Relaxed structures: C2/c LaNbO4(110) on P42/mnm MgSb2O6(001)

2 cells of LaNbO4(110) on 3 of MgSb2O6(001), with [1-10] along [110]; the film is strained by +1.8% and −3.6% in the plane and +1.2% along its normal. The learned potential PET-MAD placed the film on the substrate, for up to three pairs of terminations. DFT then relaxed up to 6 Å on each side of the interface, with the rest of the substrate held and the rest of the film rigid, and the same atoms of each slab alone.

The interface (16 La, 12 Mg, 16 Nb, 136 O and 24 Sb atoms), relaxed in r2SCAN+rVV10:
204
Lattice="4.6503 4.6503 0 -9.3006 4.6503 0 0 0 51.84" pbc="T T F"
O -5.927 3.37 6.641
O -1.277 3.37 6.641
O -8.02 5.928 6.645
O -3.37 5.928 6.645
O 1.28 5.928 6.645
O -5.927 8.02 6.641
Sb 0 0 7.081
Sb -4.65 4.65 7.081
Sb 0 4.65 7.081
Mg -2.326 2.324 8.255
Mg 2.325 2.324 8.255
Mg -2.326 6.974 8.255
O -0.915 0.913 8.557
O -3.736 3.735 8.557
O 0.914 3.735 8.557
O -5.565 5.564 8.557
O -0.915 5.564 8.557
O -3.736 8.385 8.557
O 1.405 1.403 10.054
O -6.056 3.246 10.053
O -1.405 3.246 10.053
O 3.245 3.246 10.053
Sb -4.649 4.649 10.093
Sb 0.001 4.649 10.093
O -3.246 6.054 10.054
O 1.405 6.054 10.054
Sb -4.649 9.299 10.093
O -0.921 0.924 11.558
Sb -2.325 2.325 11.552
Sb 2.326 2.325 11.552
O -3.727 3.727 11.559
O 0.923 3.727 11.559
O -5.572 5.574 11.558
O -0.921 5.574 11.558
Sb -2.325 6.975 11.552
O -3.727 8.378 11.559
Mg 0 0 13.121
O 1.437 1.437 13.121
O -6.087 3.213 13.121
O -1.437 3.213 13.121
O 3.213 3.213 13.121
Mg -4.65 4.65 13.121
Mg 0 4.65 13.121
O -3.213 6.087 13.121
O 1.437 6.087 13.121
O -0.921 0.921 14.707
Sb -2.325 2.325 14.671
Sb 2.325 2.325 14.671
O -3.729 3.729 14.707
O 0.921 3.729 14.707
O -5.571 5.571 14.707
O -0.921 5.571 14.707
Sb -2.325 6.975 14.671
O -3.729 8.38 14.707
Sb 0 0 16.198
O 1.404 1.404 16.163
O -6.055 3.246 16.163
O -1.404 3.246 16.163
O 3.246 3.246 16.163
Sb -4.65 4.65 16.198
Sb 0 4.65 16.198
O -3.246 6.055 16.163
O 1.404 6.055 16.163
O -0.888 0.888 17.748
Mg -2.325 2.325 17.748
Mg 2.325 2.325 17.748
O -3.762 3.762 17.748
O 0.888 3.762 17.748
O -5.539 5.539 17.748
O -0.888 5.539 17.748
Mg -2.325 6.975 17.748
O -3.762 8.412 17.748
Sb 0.009 0.01 19.308
O -6.069 3.242 19.324
O -1.45 3.284 19.331
O 3.243 3.275 19.312
Sb -4.662 4.637 19.31
Sb -0.008 4.644 19.3
O -3.256 6.035 19.323
O 1.452 5.995 19.347
O -7.884 6.064 19.309
O -0.803 1.021 20.808
Sb -2.306 2.302 20.82
Sb 2.321 2.348 20.786
O -3.803 3.609 20.797
O 0.867 3.706 20.806
O -5.58 5.551 20.796
O -0.915 5.619 20.775
Sb -2.364 6.979 20.796
O -3.679 8.441 20.794
O 3.315 3.478 22.098
O -3.289 5.908 22.214
O -1.463 3.18 22.36
Mg -0.134 4.691 22.405
O 1.473 5.944 22.408
Mg 0.2 0.223 22.545
O -6.281 3.195 22.468
Mg -4.682 4.437 22.468
O -7.549 6.178 22.481
Sb -6.056 7.087 23.707
Sb -2.495 6.651 23.839
Sb -2.393 2.237 23.923
O -0.958 5.578 23.945
O -4.156 7.864 23.859
O -3.516 3.767 24.013
O -5.443 5.376 24.183
O -0.746 1.381 24.293
O 1.966 3.31 24.712
O -3.126 1.904 25.767
O -2.767 6.432 25.751
La -4.326 4.42 26.175
O -8.124 4.596 26.225
La 0.583 2.274 26.312
O -0.25 4.525 27.085
O -4.858 6.599 27.162
Nb -3.135 7.831 27.236
O 2.369 3.797 27.291
Nb 1.771 5.504 27.421
O -5.925 3.385 27.569
O -1.22 1.604 27.811
O -3.003 3.983 28.158
O -7.6 6.19 28.393
Nb -1.292 4.567 28.665
Nb -5.966 6.979 28.734
O -3.86 8.1 28.987
O 0.901 5.804 29.084
O -1.767 6.138 29.564
O -5.179 5.684 29.835
La -4.787 3.281 29.903
O -0.543 3.405 29.873
O 3.007 3.775 29.894
La -0.094 0.95 29.968
La 1.177 4.377 31.317
La -3.494 6.687 31.283
O 1.64 1.873 31.357
O -3.01 4.198 31.357
O -1.72 1.379 31.784
O -6.37 3.704 31.784
O 0.338 6.58 32.122
O -4.313 8.905 32.122
Nb -2.28 3.03 32.597
Nb -6.931 5.355 32.597
O -0.627 3.804 32.876
O -5.277 6.129 32.876
O 2.265 3.849 33.413
O -2.386 6.174 33.413
Nb 3.926 4.611 33.69
Nb -0.724 6.936 33.69
O -3.342 3.387 34.166
O -7.992 5.713 34.166
O -1.284 1.614 34.499
O -5.934 3.939 34.499
O 0.008 5.77 34.93
O -4.642 8.095 34.93
La 0.48 3.291 34.998
La -4.171 5.616 34.998
La -2.901 2.051 36.337
La -7.552 4.376 36.337
O 2.224 4.222 36.404
O -2.426 6.548 36.404
O -1.136 3.728 36.832
O -5.786 6.053 36.832
O 0.922 1.954 37.17
O -3.729 4.279 37.17
Nb 2.954 3.054 37.645
Nb -1.696 5.379 37.645
O -0.043 6.153 37.924
O -4.693 8.479 37.924
O -1.802 1.548 38.461
O -6.452 3.873 38.461
Nb -0.14 2.31 38.737
Nb -4.79 4.635 38.737
O 1.893 3.412 39.213
O -2.758 5.737 39.213
O -0.7 3.964 39.547
O -5.35 6.289 39.547
O 0.592 1.143 39.978
O -4.058 3.469 39.978
La 1.064 5.64 40.046
La -3.587 7.965 40.046
La -2.3 4.408 41.373
La -6.95 6.733 41.373
O -1.85 1.912 41.464
O -6.5 4.237 41.464
O -0.622 6.114 41.759
O -5.272 8.439 41.759
O 1.48 4.274 42.312
O -3.17 6.599 42.312
Nb -1.166 0.711 42.688
Nb -5.817 3.036 42.688
O 0.551 1.466 42.964
O -4.099 3.791 42.964
O -1.279 3.988 43.574
O -5.929 6.313 43.574
Nb 0.492 4.615 43.955
Nb -4.159 6.941 43.955
O -2.198 1.121 44.231
O -6.848 3.446 44.231
O -0.052 6.31 44.606
O -4.703 8.635 44.606
La -3.055 3.294 44.876
La -7.705 5.619 44.876
O 0.92 3.358 45.204
O -3.731 5.683 45.204

The strained slab of C2/c LaNbO4(110) alone (16 La, 16 Nb and 64 O atoms), relaxed in r2SCAN+rVV10:
96
Lattice="4.6503 4.6503 0 -9.3006 4.6503 0 0 0 33.6" pbc="T T F"
O -3.35 1.979 7.239
O -8.001 4.304 7.239
La 0.642 2.049 7.584
La -4.008 4.373 7.584
O 2.285 3.687 7.866
O -2.366 6.012 7.866
O -0.222 4.253 8.221
O -4.872 6.578 8.222
Nb 1.724 5.385 8.507
Nb -2.926 7.71 8.507
O -1.156 1.374 8.879
O -5.807 3.7 8.879
O -2.953 3.857 9.506
O -7.603 6.182 9.506
Nb -1.247 4.644 9.777
Nb -5.898 6.968 9.777
O 0.74 5.735 10.152
O -3.91 8.06 10.153
O 2.839 3.892 10.691
O -1.812 6.217 10.691
O -0.568 3.427 10.993
O -5.218 5.752 10.994
La -0.122 0.943 11.09
La -4.772 3.268 11.09
La 1.171 4.36 12.418
La -3.48 6.686 12.418
O 1.636 1.878 12.492
O -3.014 4.203 12.492
O -1.724 1.384 12.919
O -6.374 3.709 12.919
O 0.334 6.585 13.257
O -4.317 8.91 13.257
Nb -2.284 3.035 13.732
Nb -6.934 5.36 13.732
O -0.631 3.809 14.011
O -5.281 6.134 14.011
O 2.261 3.854 14.548
O -2.389 6.179 14.548
Nb 3.923 4.616 14.825
Nb -0.728 6.941 14.825
O -3.345 3.393 15.301
O -7.996 5.718 15.301
O -1.287 1.619 15.634
O -5.938 3.945 15.634
La 0.476 3.296 16.133
La -4.174 5.621 16.133
O 0.004 5.775 16.065
O -4.646 8.1 16.065
La -2.905 2.056 17.471
O 2.22 4.228 17.539
La -7.556 4.381 17.471
O -2.43 6.553 17.539
O -1.14 3.733 17.967
O -5.79 6.059 17.967
O 0.918 1.959 18.305
O -3.732 4.284 18.305
Nb 2.95 3.059 18.78
Nb -1.7 5.384 18.78
O -0.047 6.158 19.059
O -4.697 8.484 19.059
O -1.805 1.553 19.596
O -6.456 3.878 19.596
Nb -0.143 2.315 19.872
Nb -4.794 4.64 19.872
O 1.889 3.417 20.348
O -2.762 5.742 20.348
O -0.703 3.969 20.681
O -5.354 6.294 20.681
O 0.588 1.149 21.113
O -4.062 3.474 21.113
La 1.06 5.645 21.181
La -3.59 7.97 21.181
La -2.304 4.413 22.508
La -6.954 6.738 22.508
O -1.854 1.917 22.598
O -6.504 4.242 22.598
O -0.626 6.119 22.894
O -5.276 8.444 22.894
O 1.476 4.279 23.447
O -3.174 6.604 23.447
Nb -1.17 0.716 23.823
Nb -5.82 3.041 23.823
O 0.547 1.471 24.099
O -4.103 3.796 24.099
O -1.282 3.993 24.709
O -5.933 6.319 24.709
Nb 0.488 4.62 25.09
Nb -4.163 6.946 25.09
O -2.202 1.126 25.366
O -6.852 3.451 25.366
O -0.056 6.315 25.741
O -4.706 8.64 25.741
La -3.058 3.299 26.011
La -7.709 5.624 26.011
O 0.916 3.363 26.339
O -3.735 5.688 26.339
